Relaxed crystal structures

ZnIn2S4 (Fd-3m), relaxed in r2SCAN:
{"group": "Fd-3m", "origin": 2, "cell": {"a": 10.638}, "sites": [["Zn", "8a", 0.125, 0.125, 0.125], ["In", "16d", 0.5, 0.5, 0.5], ["S", "32e", 0.2541, 0.2541, 0.2541]]}

AgZn2InS4 (Pmn21), relaxed in r2SCAN:
{"group": "Pmn2_1", "cell": {"a": 7.874, "b": 6.856, "c": 6.503}, "sites": [["Zn", "4b", 0.2496, 0.3388, 0], ["Ag", "2a", 0, 0.8374, 0.0106], ["In", "2a", 0, 0.1739, 0.5008], ["S", "4b", 0.248, 0.348, 0.36], ["S", "2a", 0, 0.826, 0.3985], ["S", "2a", 0, 0.1887, 0.8823]]}
